Relaxed structures from a DFT study of interstitial O in amorphous Ga-Zn oxide (Ga:Zn = 1:2)

They can include metastable forms and reference structures, such as a clean host or a free molecule. Learned potentials proposed many of the starting structures, and made any amorphous part.

A periodic cell (Ga24O85Zn48), relaxed in r2SCAN:
157
Lattice="12.5613 0 0 0 12.5613 0 0 0 12.5613" pbc="T T T"
Zn 0.413 4.007 0.042
O 4.714 2.67 0.14
Ga 6.877 10.968 0.306
O 5.329 11.935 0.387
O 2.217 12.151 0.419
Zn 6.443 3.561 0.507
O 7.56 1.769 0.632
O 6.525 9.18 0.559
O 11.307 10.891 0.649
O 2.998 9.58 0.756
Ga 8.921 6.369 0.934
O 0.674 7.703 0.927
O 10.467 7.339 1.027
O 9.125 4.517 1.234
Zn 4.746 8.924 1.275
O 8.251 11.586 1.338
Zn 0.524 11.707 1.33
Zn 3.287 2.571 1.456
Zn 10.809 3.717 1.678
O 12.369 4.977 1.734
Zn 3.825 11.725 1.659
Ga 11.985 6.794 1.934
Ga 9.973 11.375 1.864
O 4.54 7.184 1.978
Zn 6.17 6.397 2.143
Zn 1.809 8.799 2.054
Ga 7.985 0.908 2.223
O 6.408 4.487 2.154
O 9.929 0.64 2.361
O 0.344 0.763 2.459
O 8.011 6.803 2.473
O 3.662 0.889 2.709
O 4.673 10.287 2.734
Ga 8.115 4.298 2.811
O 0.88 10.59 2.918
O 2.169 2.956 3.035
O 6.647 0.075 3.19
Zn 0.534 4.07 3.334
Ga 11.358 1.212 3.378
O 8.01 2.503 3.356
O 10.354 10.436 3.385
O 2.075 11.35 3.402
Ga 1.928 0.986 3.45
O 11.368 3.048 3.493
O 12.118 7.372 3.646
Ga 6.052 10.996 3.722
Zn 3.884 7.172 3.753
O 2.22 8.163 3.825
Zn 5.032 0.851 4.08
O 9.167 4.945 4.187
O 7.142 9.637 4.206
Zn 3.103 4.086 4.303
Zn 8.671 6.809 4.326
Zn 12.004 11.038 4.291
O 4.423 5.434 4.421
Zn 3.378 10.155 4.362
O 1.433 5.159 4.608
Zn 8.944 10.241 4.673
Ga 1.047 6.946 4.798
O 11.39 0.26 4.962
O 4.795 11.581 5.008
Zn 10.3 3.673 5.082
Zn 11.329 8.412 5.14
O 1.613 1.025 5.244
Ga 7.524 2.577 5.156
O 6.867 6.789 5.162
O 4.577 8.504 5.216
O 9.406 8.383 5.407
Ga 6.388 8.522 5.432
O 5.973 1.698 5.455
Ga 5.713 5.463 5.682
O 12.364 9.929 5.787
O 9.147 2.287 5.92
O 8.453 11.547 5.97
Zn 9.666 0.411 6.1
O 6.879 4.112 6.101
O 3.386 3.42 6.178
O 12.146 6.964 6.213
O 2.216 7.136 6.374
O 2.808 10.195 6.426
Zn 12.516 0.665 6.617
Ga 2.501 1.854 6.604
Ga 3.459 8.436 6.694
O 11.229 4.109 6.758
Zn 2.857 5.271 6.82
Zn 5.136 2.576 6.88
Zn 4.276 11.599 6.867
Ga 10.957 5.883 7.141
Ga 1.046 10.311 7.074
O 9.146 6.289 7.154
Ga 8.789 8.116 7.17
O 7.037 8.757 7.168
O 4.778 5.714 7.316
O 3.845 0.885 7.409
Zn 7.291 11.287 7.431
O 10.804 0.969 7.637
Zn 7.94 4.839 7.588
O 1.074 2.042 7.731
Zn 0.744 7.104 7.92
O 0.76 11.911 7.874
Zn 10.15 2.78 8.024
Zn 0.308 3.768 8.051
O 1.547 5.231 8.253
O 4.207 8.337 8.319
O 5.602 11.494 8.314
O 1.081 9.002 8.422
Zn 5.999 7.686 8.606
O 5.473 3.084 8.662
O 9.462 8.757 8.729
O 8.562 3.513 8.765
O 11.594 6.406 8.791
Ga 5.114 4.854 8.945
O 8.594 11.578 8.872
Zn 10.405 12.424 9.067
Zn 1.449 0.661 9.159
Zn 4.676 0.758 9.232
O 6.763 5.799 9.224
O 11.561 3.342 9.425
Zn 2.906 8.889 9.63
Zn 7.125 2.687 9.672
Zn 12.437 9.601 9.799
Zn 10.285 7.467 9.926
Ga 9.016 10.12 9.986
Zn 5.62 10.438 10.005
Zn 2.158 5.597 10.079
O 10.846 10.83 10.079
O 3.035 1.294 10.237
O 6.451 8.658 10.164
O 3.868 4.757 10.27
Zn 11.357 5.025 10.287
Zn 7.947 0.168 10.397
O 6.247 1.099 10.374
O 3.713 10.459 10.453
O 2.156 7.463 10.639
O 9.573 1.163 10.721
Ga 7.916 5.393 10.704
O 0.216 0.695 10.793
Zn 11.384 2.018 10.793
O 9.668 5.83 10.757
O 11.763 8.2 11.034
Zn 3.565 3.054 11.099
O 7.355 11.006 11.072
O 0.474 5.456 11.306
O 0.891 10.4 11.258
O 7.472 3.748 11.382
O 9.09 8.947 11.464
Zn 11.957 11.651 11.465
Ga 0.69 7.315 11.693
Ga 7.325 8.337 11.708
Zn 1.825 1.104 11.855
Ga 2.582 10.616 11.871
Zn 9.057 2.579 12.104
O 7.536 6.552 12.207
Zn 5.789 1.08 12.289
O 11.098 3.026 12.45
O 1.993 2.925 12.496
Zn 10.771 8.99 12.536

A periodic cell (Ga24O85Zn48), relaxed in HSE06:
157
Lattice="12.5613 0 0 0 12.5613 0 0 0 12.5613" pbc="T T T"
Zn 0.423 4.015 0.044
O 4.719 2.675 0.145
Ga 6.875 10.973 0.319
O 5.336 11.948 0.406
O 2.21 12.146 0.413
Zn 6.447 3.56 0.503
O 7.567 1.771 0.634
O 6.526 9.188 0.562
O 11.306 10.905 0.652
O 2.999 9.589 0.768
O 0.672 7.695 0.924
Ga 8.916 6.395 0.963
O 10.471 7.345 1.032
O 9.131 4.551 1.255
Zn 4.747 8.926 1.284
O 8.259 11.596 1.33
Zn 0.528 11.704 1.344
Zn 3.288 2.571 1.459
Zn 10.809 3.736 1.667
O 12.371 4.982 1.728
Zn 3.824 11.729 1.66
Ga 11.986 6.796 1.934
Ga 9.975 11.384 1.866
O 4.543 7.187 1.981
O 6.426 4.503 2.142
Zn 6.176 6.402 2.138
Zn 1.812 8.784 2.052
Ga 7.985 0.903 2.222
O 9.928 0.644 2.366
O 0.346 0.763 2.467
O 8.003 6.863 2.475
O 3.657 0.891 2.713
O 4.672 10.292 2.742
Ga 8.115 4.281 2.808
O 0.9 10.602 2.933
O 2.173 2.956 3.036
O 6.66 0.059 3.193
Zn 0.535 4.063 3.322
Ga 11.36 1.216 3.373
O 7.988 2.499 3.351
O 10.346 10.452 3.388
O 2.061 11.345 3.413
Ga 1.929 0.992 3.452
O 11.365 3.048 3.481
O 12.114 7.364 3.645
Ga 6.051 10.989 3.73
Zn 3.882 7.163 3.753
O 2.213 8.14 3.819
Zn 5.045 0.837 4.074
O 9.148 4.943 4.182
O 7.134 9.639 4.229
Zn 3.087 4.091 4.318
Zn 8.652 6.808 4.322
Zn 11.999 11.037 4.293
O 4.42 5.428 4.428
Zn 3.384 10.168 4.37
O 1.419 5.155 4.598
Zn 8.939 10.235 4.684
Ga 1.044 6.935 4.791
O 11.399 0.267 4.952
O 4.805 11.58 5.016
Zn 10.294 3.673 5.07
Zn 11.332 8.408 5.144
O 1.622 1.033 5.241
Ga 7.518 2.582 5.155
O 6.852 6.786 5.161
O 4.574 8.502 5.22
O 5.963 1.72 5.443
O 9.408 8.378 5.412
Ga 6.38 8.514 5.439
Ga 5.709 5.459 5.685
O 12.361 9.93 5.789
O 9.145 2.283 5.89
O 8.461 11.55 5.98
Zn 9.675 0.415 6.083
O 6.877 4.115 6.098
O 3.373 3.421 6.185
O 12.144 6.956 6.204
O 2.215 7.13 6.364
O 2.808 10.188 6.426
Zn 12.517 0.661 6.62
Ga 2.498 1.854 6.604
O 11.227 4.112 6.748
Ga 3.45 8.432 6.688
Zn 2.865 5.276 6.839
Zn 5.124 2.587 6.872
Zn 4.273 11.608 6.873
Ga 10.958 5.88 7.135
Ga 1.047 10.307 7.069
O 9.151 6.283 7.153
Ga 8.787 8.104 7.165
O 7.037 8.726 7.168
O 4.786 5.694 7.324
O 3.844 0.895 7.407
Zn 7.297 11.304 7.439
O 10.802 0.96 7.631
Zn 7.945 4.831 7.591
O 1.075 2.045 7.726
Zn 0.743 7.103 7.903
O 0.785 11.911 7.858
Zn 10.166 2.776 8.015
Zn 0.309 3.77 8.047
O 1.549 5.233 8.261
O 4.194 8.312 8.309
O 5.602 11.495 8.313
O 1.082 9.001 8.412
Zn 5.993 7.688 8.615
O 5.475 3.079 8.66
O 8.561 3.479 8.732
O 9.465 8.746 8.717
O 11.601 6.4 8.777
O 8.587 11.564 8.891
Ga 5.12 4.844 8.954
Zn 10.379 12.437 9.073
Zn 1.441 0.67 9.156
Zn 4.68 0.787 9.23
O 6.759 5.788 9.241
O 11.567 3.34 9.422
Zn 2.917 8.878 9.632
Zn 7.128 2.698 9.673
Zn 12.454 9.594 9.804
Zn 10.297 7.459 9.908
Ga 9.047 10.108 9.969
Zn 5.616 10.442 10.012
Zn 2.167 5.606 10.082
O 10.858 10.826 10.057
O 3.035 1.302 10.237
O 6.431 8.651 10.176
O 3.87 4.752 10.27
Zn 11.359 5.026 10.276
Zn 7.94 0.145 10.417
O 6.258 1.105 10.376
O 3.708 10.443 10.47
O 9.577 1.146 10.711
Ga 7.912 5.41 10.721
O 9.661 5.827 10.713
O 2.154 7.465 10.651
O 0.21 0.694 10.791
Zn 11.386 2.023 10.795
O 11.765 8.194 11.03
Zn 3.561 3.058 11.115
O 7.333 10.998 11.088
O 0.473 5.455 11.305
O 0.889 10.395 11.267
O 7.488 3.758 11.383
O 9.088 8.967 11.457
Zn 11.952 11.642 11.451
Ga 0.686 7.307 11.694
Ga 7.327 8.361 11.707
Zn 1.824 1.097 11.844
Ga 2.576 10.607 11.879
Zn 9.058 2.56 12.092
O 7.559 6.578 12.208
Zn 5.789 1.084 12.287
O 11.089 3.028 12.448
O 1.992 2.915 12.501
Zn 10.769 8.987 12.528

A periodic cell (Ga24O85Zn48, charge -1, net moment 1 μB), relaxed in r2SCAN:
157
Lattice="12.5613 0 0 0 12.5613 0 0 0 12.5613" pbc="T T T"
Zn 0.39 3.967 0.035
O 4.703 2.676 0.169
Ga 6.972 10.972 0.22
O 5.446 11.971 0.247
O 2.456 12.181 0.415
O 6.524 9.211 0.509
O 10.973 10.746 0.472
Zn 6.362 3.651 0.581
O 7.506 1.848 0.733
O 2.985 9.442 0.69
Ga 8.92 6.327 0.916
O 10.507 7.219 0.933
O 0.763 7.476 0.911
O 9.094 4.457 1.231
Zn 4.747 8.983 1.298
O 8.211 11.589 1.399
Zn 3.27 2.597 1.497
Zn 4.099 11.968 1.605
Zn 10.813 3.677 1.682
O 12.371 4.91 1.75
Zn 1.098 11.726 1.692
Ga 11.99 6.728 1.92
Ga 9.972 11.325 1.87
Zn 1.734 8.758 1.997
O 4.645 7.274 2.096
Ga 7.973 0.87 2.239
O 6.413 4.559 2.247
O 9.938 0.622 2.326
O 0.429 0.899 2.386
Zn 6.267 6.504 2.356
O 0.347 10.165 2.386
O 8.122 6.885 2.462
O 4.567 10.419 2.715
O 3.691 0.96 2.773
Ga 8.116 4.231 2.835
O 2.191 2.994 3.088
O 6.574 0.088 3.176
Ga 11.399 1.179 3.3
O 8.003 2.46 3.404
Zn 0.516 4.045 3.363
O 10.367 10.468 3.43
O 11.347 3.016 3.494
Ga 1.943 1.024 3.558
O 11.999 7.25 3.653
Ga 5.989 11.014 3.747
O 1.778 11.572 3.678
Zn 3.811 7.248 3.783
O 2.093 8.111 3.794
Zn 12.266 11.007 4.137
Zn 5.053 0.912 4.154
O 9.149 4.912 4.201
O 7.096 9.667 4.206
Zn 8.72 6.793 4.324
Zn 3.229 10.452 4.337
Zn 3.045 4.104 4.393
O 4.289 5.511 4.553
Zn 8.925 10.251 4.64
O 1.343 5.118 4.702
Ga 0.972 6.919 4.808
O 11.48 0.238 4.882
O 6.787 6.771 4.943
O 4.763 11.641 5.039
Zn 10.333 3.662 5.082
Zn 11.302 8.464 5.062
Ga 7.559 2.575 5.207
O 4.535 8.592 5.187
O 1.616 1.23 5.343
O 9.377 8.385 5.379
Ga 6.346 8.494 5.383
O 6.049 1.644 5.557
Ga 5.697 5.486 5.683
O 12.346 9.95 5.738
O 9.184 2.29 5.95
O 8.471 11.606 5.904
Zn 9.762 0.408 5.973
O 6.847 4.121 6.113
O 12.103 7.024 6.224
O 3.455 3.461 6.266
O 2.189 7.182 6.368
O 2.745 10.294 6.426
Zn 0.018 0.731 6.539
Ga 3.397 8.53 6.64
Ga 2.553 1.928 6.745
O 11.244 4.104 6.757
Zn 2.901 5.36 6.823
Zn 5.206 2.62 6.911
Zn 4.314 11.606 6.919
Ga 10.956 5.879 7.124
O 9.136 6.263 7.089
Ga 8.787 8.093 7.141
O 7.006 8.591 7.115
Ga 0.972 10.323 7.074
O 4.834 5.758 7.37
Zn 7.378 11.415 7.407
O 3.877 0.886 7.476
O 10.854 0.945 7.56
Zn 7.933 4.847 7.613
O 1.1 2.043 7.836
Zn 0.722 7.116 7.922
O 0.561 11.895 7.924
Zn 10.143 2.717 8.026
Zn 0.286 3.771 8.07
O 1.54 5.232 8.21
O 4.172 8.406 8.254
O 5.702 11.445 8.264
O 1.07 9.014 8.408
Zn 5.928 7.656 8.554
O 5.489 3.063 8.721
O 8.563 3.495 8.738
O 9.486 8.747 8.673
Zn 10.778 12.075 8.712
O 11.574 6.367 8.791
O 8.766 11.59 8.794
Ga 5.13 4.836 8.987
Zn 1.342 0.646 9.233
O 6.772 5.782 9.233
Zn 4.662 0.908 9.294
O 11.542 3.27 9.423
Zn 2.923 8.875 9.633
Zn 7.195 2.661 9.723
Zn 10.273 7.448 9.927
Zn 12.529 9.562 9.884
Zn 5.64 10.416 9.935
Zn 2.14 5.557 10.035
Ga 9.078 10.115 9.955
O 10.923 10.771 10.064
O 6.336 8.596 10.159
Zn 8.083 0.156 10.297
O 6.306 1.047 10.338
O 2.979 1.313 10.265
O 3.856 4.743 10.284
Zn 11.319 4.955 10.279
O 3.746 10.444 10.436
O 2.112 7.434 10.566
Ga 7.885 5.395 10.723
O 9.647 5.787 10.746
O 9.395 1.391 10.844
Zn 11.254 1.941 10.808
O 0.147 0.661 10.879
O 11.78 8.156 11.04
O 7.488 10.973 10.986
Zn 3.517 3.062 11.153
O 0.475 5.377 11.251
O 9.064 8.813 11.339
O 0.955 10.475 11.271
O 7.36 3.787 11.418
Zn 11.95 11.591 11.62
Ga 0.684 7.221 11.675
Ga 7.283 8.306 11.665
Zn 1.774 1.085 11.895
Ga 2.655 10.596 11.889
Zn 5.9 1.164 12.249
Zn 8.986 2.708 12.223
O 7.517 6.54 12.219
O 11.121 3.061 12.441
O 1.989 2.905 12.537
Zn 10.687 8.909 12.513

A periodic cell (Ga24O85Zn48, charge -1, net moment 1 μB), relaxed in HSE06:
157
Lattice="12.5613 0 0 0 12.5613 0 0 0 12.5613" pbc="T T T"
O 1.978 2.907 0.005
Zn 0.382 3.978 0.04
O 4.702 2.684 0.182
Ga 6.977 10.982 0.22
O 5.459 11.983 0.262
O 2.45 12.177 0.405
O 6.534 9.227 0.512
O 10.987 10.752 0.479
Zn 6.365 3.649 0.58
O 7.508 1.853 0.735
O 3 9.458 0.698
Ga 8.91 6.35 0.946
O 10.499 7.229 0.948
O 0.743 7.478 0.903
O 9.091 4.486 1.251
Zn 4.761 8.989 1.309
O 8.222 11.605 1.384
Zn 3.27 2.591 1.515
Zn 4.095 11.963 1.601
Zn 10.807 3.704 1.68
Zn 1.102 11.728 1.696
O 12.371 4.92 1.751
Ga 11.984 6.734 1.925
Ga 9.976 11.339 1.86
Zn 1.775 8.71 1.984
O 4.642 7.28 2.095
Ga 7.975 0.871 2.235
O 6.42 4.561 2.241
O 9.937 0.63 2.324
O 0.429 0.894 2.39
Zn 6.256 6.492 2.351
O 0.379 10.143 2.402
O 8.104 6.919 2.471
O 4.572 10.428 2.728
O 3.689 0.954 2.776
Ga 8.112 4.226 2.837
O 2.193 2.981 3.102
O 6.595 0.074 3.183
Ga 11.4 1.187 3.288
Zn 0.524 4.032 3.348
O 7.986 2.461 3.4
O 10.373 10.487 3.418
O 11.346 3.019 3.483
Ga 1.944 1.008 3.565
O 11.988 7.232 3.658
O 1.766 11.57 3.665
Zn 3.819 7.231 3.791
O 2.084 8.037 3.771
Ga 5.993 11.011 3.756
Zn 5.074 0.904 4.143
O 9.134 4.909 4.201
O 7.093 9.67 4.23
Zn 12.257 11.02 4.155
Zn 8.705 6.79 4.324
Zn 3.031 4.099 4.412
Zn 3.237 10.509 4.355
O 4.302 5.487 4.543
Zn 8.936 10.235 4.631
O 1.327 5.093 4.711
Ga 0.968 6.889 4.799
O 11.492 0.257 4.87
O 6.778 6.765 4.954
O 4.778 11.65 5.048
Zn 10.332 3.664 5.073
Zn 11.315 8.455 5.073
Ga 7.559 2.579 5.205
O 4.537 8.578 5.194
O 1.64 1.212 5.349
O 9.387 8.376 5.384
Ga 6.342 8.486 5.39
O 6.044 1.666 5.548
Ga 5.691 5.482 5.685
O 12.353 9.948 5.743
O 9.187 2.288 5.922
O 8.514 11.59 5.904
Zn 9.776 0.417 5.954
O 6.842 4.12 6.116
O 12.106 7.009 6.217
O 3.446 3.456 6.275
O 2.189 7.173 6.357
O 2.752 10.286 6.427
Zn 0.029 0.729 6.538
Ga 3.392 8.522 6.634
Ga 2.563 1.916 6.748
O 11.243 4.108 6.751
Zn 2.9 5.36 6.841
Zn 5.211 2.659 6.894
Zn 4.339 11.618 6.935
Ga 10.958 5.876 7.124
O 9.144 6.26 7.096
Ga 8.792 8.083 7.138
O 7.013 8.561 7.113
Ga 0.983 10.323 7.074
O 4.833 5.726 7.372
Zn 7.414 11.379 7.392
O 3.887 0.892 7.494
O 10.86 0.939 7.55
Zn 7.934 4.85 7.619
O 1.107 2.047 7.826
Zn 0.723 7.119 7.904
O 0.576 11.894 7.917
Zn 10.154 2.712 8.018
Zn 0.287 3.77 8.06
O 1.539 5.235 8.22
O 4.154 8.357 8.248
O 5.74 11.355 8.221
O 1.073 9.014 8.401
Zn 5.931 7.675 8.564
O 5.476 3.063 8.726
O 8.55 3.46 8.696
O 9.476 8.748 8.669
Zn 10.761 12.06 8.69
O 11.579 6.373 8.78
O 8.771 11.583 8.803
Ga 5.128 4.836 8.999
Zn 1.319 0.667 9.235
O 6.764 5.773 9.247
Zn 4.632 1.058 9.313
O 11.543 3.274 9.418
Zn 2.935 8.864 9.633
Zn 7.201 2.676 9.732
Zn 10.274 7.452 9.915
Zn 12.54 9.555 9.888
Zn 5.637 10.422 9.929
Zn 2.142 5.577 10.037
Ga 9.087 10.113 9.955
O 10.928 10.763 10.05
O 6.323 8.594 10.178
Zn 8.069 0.151 10.29
O 6.299 1.059 10.334
O 2.949 1.371 10.276
O 3.856 4.757 10.292
Zn 11.32 4.965 10.261
O 3.744 10.432 10.445
O 2.105 7.442 10.584
Ga 7.878 5.414 10.739
O 9.634 5.786 10.696
O 9.388 1.388 10.83
Zn 11.246 1.954 10.809
O 0.137 0.67 10.883
O 11.776 8.153 11.037
O 7.491 10.972 10.991
Zn 3.491 3.105 11.204
O 0.47 5.378 11.251
O 9.062 8.825 11.338
O 0.958 10.474 11.271
O 7.372 3.799 11.422
Zn 11.944 11.584 11.598
Ga 0.671 7.216 11.673
Ga 7.285 8.324 11.669
Zn 1.766 1.093 11.897
Ga 2.652 10.591 11.889
Zn 5.896 1.171 12.247
Zn 8.986 2.693 12.215
O 7.534 6.56 12.225
O 11.108 3.064 12.448
Zn 10.686 8.913 12.509

A periodic cell (Ga24O85Zn48, charge -2), relaxed in r2SCAN:
157
Lattice="12.5613 0 0 0 12.5613 0 0 0 12.5613" pbc="T T T"
O 4.765 2.727 0.021
Zn 10.775 8.975 0.019
Zn 0.419 3.984 0.065
Ga 7.016 10.995 0.29
O 5.456 11.945 0.321
O 2.288 12.086 0.422
Zn 6.481 3.566 0.485
O 6.558 9.24 0.604
O 7.601 1.751 0.661
O 11.419 10.856 0.718
O 3.032 9.516 0.829
Ga 8.947 6.313 0.918
O 10.48 7.293 1.031
O 0.648 7.696 0.953
O 9.169 4.467 1.249
Zn 3.301 2.686 1.349
O 8.343 11.62 1.379
Zn 4.805 9.085 1.465
Zn 0.788 11.605 1.604
Zn 3.998 11.903 1.576
Zn 10.838 3.631 1.714
O 12.405 4.91 1.784
Ga 10.082 11.391 1.903
Ga 11.994 6.734 1.96
O 4.636 7.29 1.996
O 6.422 4.458 2.135
Zn 6.178 6.364 2.142
Zn 1.788 8.784 2.131
Ga 8.021 0.889 2.267
O 10.031 0.643 2.421
O 3.713 1.082 2.402
O 8.043 6.658 2.497
O 0.557 0.711 2.627
Ga 8.131 4.314 2.823
O 4.522 10.538 2.946
O 2.28 3.077 3.026
O 1.202 10.508 3.138
O 6.599 0.046 3.196
O 8.006 2.493 3.36
Zn 0.554 3.999 3.442
O 10.441 10.369 3.371
Ga 11.509 1.152 3.459
O 11.387 2.994 3.531
Ga 2.137 1.182 3.635
Zn 3.891 7.143 3.734
O 11.995 7.194 3.709
O 2.11 7.799 3.735
Zn 4.967 0.936 3.937
Ga 6.11 10.975 3.877
O 7.201 9.492 3.965
Zn 2.901 10.683 4.196
Zn 12.144 10.93 4.234
O 9.147 4.907 4.253
Zn 3.145 4.145 4.379
O 4.542 5.401 4.357
Zn 8.633 6.795 4.376
Zn 8.955 10.172 4.595
O 3.315 0.009 4.678
O 1.388 5.027 4.813
Ga 0.981 6.815 4.847
O 11.428 0.135 4.985
Zn 10.291 3.619 5.111
O 1.248 1.644 5.243
Ga 7.495 2.576 5.159
O 4.597 8.259 5.204
Zn 11.319 8.367 5.152
O 6.93 6.92 5.332
O 5.931 1.682 5.397
O 9.413 8.36 5.432
Ga 6.336 8.738 5.457
Ga 5.74 5.586 5.697
O 5.696 10.82 5.69
O 12.311 9.882 5.822
O 9.113 2.236 5.93
O 8.522 11.478 5.902
Zn 9.689 0.351 6.077
O 6.847 4.135 6.077
O 3.416 3.465 6.248
O 2.735 10.212 6.218
O 12.117 6.933 6.269
O 2.171 7.151 6.415
Zn 12.519 0.742 6.612
Ga 2.447 1.916 6.613
Ga 3.433 8.482 6.566
Zn 4.251 11.714 6.629
O 11.201 4.083 6.803
Zn 5.118 2.546 6.869
Zn 2.839 5.3 6.866
Ga 1.03 10.308 7.044
Ga 10.935 5.859 7.198
O 9.14 6.289 7.223
Ga 8.764 8.116 7.181
O 7.057 8.841 7.221
O 4.779 5.785 7.332
Zn 7.156 11.174 7.258
O 3.807 0.907 7.375
O 10.81 0.967 7.638
Zn 7.915 4.833 7.555
O 0.814 11.941 7.801
O 1.128 2.065 7.887
Zn 0.735 7.117 7.944
Zn 10.139 2.756 8.064
Zn 0.294 3.763 8.092
O 4.169 8.457 8.226
O 1.522 5.238 8.293
O 1.068 9.036 8.423
O 5.545 11.558 8.392
O 5.505 3.122 8.63
Zn 5.94 7.752 8.571
O 8.566 3.549 8.764
O 11.587 6.392 8.842
O 9.464 8.736 8.755
O 8.58 11.524 8.771
Ga 5.124 4.879 8.924
Zn 10.393 12.382 9.037
Zn 1.481 0.616 9.18
Zn 4.675 0.596 9.217
O 6.763 5.822 9.239
O 11.547 3.331 9.475
Zn 2.891 8.895 9.591
Zn 7.126 2.705 9.656
Zn 12.417 9.599 9.811
Zn 10.267 7.459 9.966
Ga 9.012 10.121 9.986
Zn 5.615 10.419 9.975
Zn 2.146 5.589 10.11
O 10.848 10.845 10.124
Zn 7.926 0.152 10.223
O 3.862 4.752 10.237
O 6.384 8.627 10.212
O 6.274 1.117 10.347
O 3.09 1.21 10.256
Zn 11.357 5.016 10.332
O 3.727 10.398 10.505
O 2.137 7.469 10.629
O 9.561 1.161 10.665
Ga 7.915 5.398 10.697
O 0.252 0.642 10.825
Zn 11.407 1.953 10.798
O 9.671 5.824 10.832
Zn 3.607 3.001 10.982
O 11.753 8.202 11.054
O 7.461 10.996 11.052
O 0.931 10.331 11.261
O 7.517 3.741 11.378
O 0.473 5.46 11.35
O 9.085 8.919 11.485
Zn 12.03 11.598 11.554
Ga 0.688 7.329 11.716
Ga 7.303 8.336 11.743
Zn 1.871 1.052 11.883
Ga 2.609 10.515 11.927
Zn 9.076 2.531 12.092
O 7.525 6.542 12.229
Zn 5.85 1.123 12.254
O 1.999 2.915 12.416
O 11.127 2.961 12.471

A periodic cell (Ga24O85Zn48, charge -2), relaxed in HSE06:
157
Lattice="12.5613 0 0 0 12.5613 0 0 0 12.5613" pbc="T T T"
O 4.773 2.729 0.029
Zn 10.774 8.97 0.013
Zn 0.428 3.991 0.064
Ga 7.017 10.994 0.298
O 5.467 11.951 0.329
O 2.287 12.085 0.416
Zn 6.487 3.565 0.485
O 6.557 9.243 0.6
O 7.607 1.753 0.668
O 11.408 10.866 0.715
O 3.028 9.521 0.831
O 0.647 7.687 0.948
Ga 8.94 6.337 0.956
O 10.485 7.294 1.037
O 9.173 4.498 1.276
Zn 3.304 2.685 1.355
O 8.344 11.624 1.38
Zn 4.799 9.077 1.459
Zn 0.798 11.612 1.611
Zn 4.002 11.908 1.574
Zn 10.84 3.651 1.705
O 12.409 4.915 1.779
Ga 10.081 11.397 1.903
Ga 11.998 6.735 1.96
O 4.633 7.286 1.997
O 6.44 4.474 2.128
Zn 6.183 6.372 2.138
Zn 1.785 8.776 2.131
Ga 8.016 0.882 2.271
O 10.027 0.643 2.425
O 3.711 1.082 2.405
O 8.033 6.724 2.502
O 0.558 0.712 2.634
Ga 8.129 4.289 2.825
O 4.525 10.539 2.945
O 2.287 3.073 3.032
O 1.204 10.508 3.137
O 6.603 0.033 3.205
O 7.987 2.485 3.361
Zn 0.559 3.992 3.43
O 10.434 10.382 3.37
Ga 11.508 1.155 3.453
O 11.387 2.993 3.521
Ga 2.14 1.183 3.636
Zn 3.895 7.14 3.738
O 12.002 7.195 3.704
O 2.111 7.786 3.728
Zn 4.972 0.927 3.94
Ga 6.103 10.966 3.883
O 7.195 9.493 3.982
O 9.127 4.907 4.245
Zn 2.903 10.69 4.198
Zn 12.14 10.927 4.235
Zn 3.135 4.151 4.39
O 4.541 5.399 4.37
Zn 8.61 6.796 4.378
Zn 8.953 10.168 4.603
O 3.315 0.012 4.671
O 1.38 5.027 4.8
Ga 0.984 6.809 4.838
O 11.433 0.141 4.974
Zn 10.286 3.622 5.099
O 1.257 1.635 5.244
Ga 7.491 2.579 5.164
O 4.598 8.26 5.209
Zn 11.321 8.361 5.155
O 5.928 1.697 5.395
O 6.921 6.919 5.353
O 9.415 8.358 5.438
Ga 6.332 8.736 5.466
Ga 5.738 5.581 5.705
O 5.692 10.819 5.692
O 12.318 9.879 5.82
O 9.115 2.234 5.905
O 8.525 11.479 5.909
Zn 9.695 0.354 6.062
O 6.85 4.139 6.078
O 2.736 10.206 6.222
O 3.404 3.465 6.253
O 12.117 6.924 6.257
O 2.172 7.148 6.405
Zn 12.52 0.735 6.61
Ga 2.447 1.913 6.612
Ga 3.429 8.478 6.563
Zn 4.252 11.708 6.646
O 11.197 4.092 6.793
Zn 5.106 2.554 6.865
Zn 2.848 5.306 6.881
Ga 1.032 10.306 7.041
Ga 10.935 5.861 7.192
O 9.143 6.29 7.223
Ga 8.762 8.112 7.178
O 7.058 8.834 7.223
O 4.784 5.769 7.342
Zn 7.154 11.172 7.258
O 3.808 0.912 7.37
O 10.81 0.957 7.632
Zn 7.922 4.831 7.562
O 0.833 11.94 7.787
O 1.129 2.068 7.879
Zn 0.733 7.117 7.926
Zn 10.153 2.753 8.052
Zn 0.296 3.766 8.083
O 4.16 8.439 8.221
O 1.524 5.243 8.297
O 1.069 9.036 8.416
O 5.54 11.559 8.401
O 5.504 3.12 8.63
Zn 5.939 7.761 8.577
O 8.563 3.515 8.734
O 9.459 8.732 8.75
O 11.592 6.395 8.827
O 8.571 11.513 8.784
Ga 5.129 4.872 8.935
Zn 10.368 12.385 9.037
Zn 1.47 0.625 9.176
Zn 4.68 0.615 9.212
O 6.761 5.81 9.259
O 11.551 3.333 9.467
Zn 2.894 8.888 9.591
Zn 7.124 2.718 9.658
Zn 12.428 9.594 9.816
Zn 10.274 7.459 9.952
Ga 9.022 10.114 9.98
Zn 5.609 10.421 9.988
Zn 2.155 5.598 10.111
O 10.85 10.838 10.11
Zn 7.921 0.134 10.238
O 3.862 4.747 10.238
O 6.376 8.623 10.221
O 6.285 1.121 10.348
O 3.088 1.217 10.253
Zn 11.359 5.021 10.316
O 3.721 10.386 10.519
O 2.136 7.47 10.64
O 9.568 1.145 10.66
Ga 7.914 5.409 10.715
O 0.244 0.644 10.823
Zn 11.407 1.963 10.798
O 9.666 5.822 10.785
Zn 3.605 3.004 11.002
O 11.758 8.195 11.052
O 7.459 10.985 11.064
O 0.472 5.458 11.347
O 0.929 10.338 11.263
O 7.533 3.746 11.381
O 9.085 8.926 11.48
Zn 12.018 11.594 11.542
Ga 0.686 7.32 11.716
Ga 7.307 8.348 11.742
Zn 1.869 1.046 11.869
Ga 2.601 10.511 11.931
Zn 9.077 2.51 12.082
O 7.547 6.559 12.234
Zn 5.856 1.126 12.253
O 2.002 2.907 12.425
O 11.119 2.965 12.471
